Relaxed structures: R-3 MgPdF6(21-3-2) on P42/mnm MgF2(110)

1 cell of MgPdF6(21-3-2) on 3 of MgF2(110), with [2-201] along [1-11]; the film is strained by +3.7% and −4.6% in the plane and +1.0% along its normal. The learned potential PET-MAD placed the film on the substrate, for up to three pairs of terminations. DFT then relaxed up to 6 Å on each side of the interface, with the rest of the substrate held and the rest of the film rigid, and the same atoms of each slab alone.

The strained slab of R-3 MgPdF6(21-3-2) alone (72 F, 12 Mg and 12 Pd atoms), relaxed in r2SCAN+rVV10:
96
Lattice="3.0267 6.4861 0 -6.0533 6.4861 0 0 0 33.6" pbc="T T F"
F -2.426 7.516 6.657
F 0.018 6.557 6.9
F -2.054 4.933 7.434
Pd -1.458 6.688 8.014
Mg -3.147 3.681 8.356
F -1.645 11.268 8.355
F 1.969 5.69 8.467
F -0.816 8.427 8.56
F -3.572 9.583 9.007
F -3.033 6.828 9.2
F -0.525 5.795 9.489
Pd -3.019 11.289 9.698
Mg -4.368 8.026 9.846
F 0.109 2.726 10.051
F -2.337 3.812 10.055
F -5.465 6.506 10.355
F 1.098 7.671 10.594
F 1.655 4.823 11.005
F -1.861 10.35 10.989
Pd -1.315 2.828 11.335
Mg 0.156 6.078 11.276
F -3.786 8.398 11.638
F -1.317 7.352 11.664
F -0.746 4.502 12.055
F -3.341 5.752 12.165
F -0.283 1.865 12.61
F 0.265 9.4 12.57
Pd -2.758 7.412 12.909
Mg -1.257 10.647 12.85
F 0.826 6.426 13.15
F -2.747 11.889 13.216
F -2.182 9.082 13.613
F 1.27 3.819 13.74
F -4.212 7.493 14.139
F -1.733 6.448 14.189
Mg 0.35 2.242 14.458
Pd 1.862 5.486 14.459
F -3.621 4.526 14.727
F -1.142 3.477 14.779
F -0.577 0.67 15.176
F -0.151 8.379 15.303
F 0.42 5.567 15.703
F -3.154 11.008 15.752
Pd -2.586 3.56 16.022
Mg -1.071 6.802 16.021
F 1.012 2.6 16.291
F -2.563 8.037 16.343
F -1.998 5.23 16.74
F -4.599 6.453 16.867
F -1.548 2.595 17.316
F -1.001 10.127 17.266
Pd -4.007 8.12 17.585
Mg -2.492 11.362 17.585
F 2.07 6.111 17.906
F -0.41 7.16 17.854
F -3.419 9.79 18.303
F 0.033 4.527 18.43
F 0.605 1.715 18.83
F -2.969 7.155 18.879
Mg -0.887 2.95 19.148
Pd 0.625 6.194 19.149
F -4.857 5.234 19.418
F -2.378 4.185 19.47
F 1.213 7.864 19.867
F -1.388 9.087 19.994
F 1.663 5.229 20.443
F -0.817 6.275 20.393
Pd -3.834 4.268 20.701
Mg -2.307 7.514 20.751
F -0.272 3.332 21.009
F -3.833 8.766 21.04
F -3.252 5.931 21.456
F 0.206 0.681 21.552
F -2.809 3.271 21.974
F -2.245 10.805 21.96
Pd 0.768 2.362 22.273
Mg 2.329 5.58 22.31
F 0.847 6.851 22.631
F -1.702 7.807 22.639
F 1.382 4.006 23.031
F -1.121 5.177 23.282
F -4.252 7.85 23.538
F -0.646 2.463 23.585
Mg -2.222 3.643 23.756
Pd -0.535 6.88 23.938
F -3.049 12.345 24.134
F -3.562 4.866 24.392
F -0.001 8.598 24.627
F -2.714 9.733 25.064
F 0.522 6.013 25.195
Mg -3.442 7.988 25.218
F -1.922 6.902 25.274
Pd -2.088 11.483 25.607
F -4.539 6.764 26.167
F -3.539 11.605 26.752
F -1.075 10.683 26.951
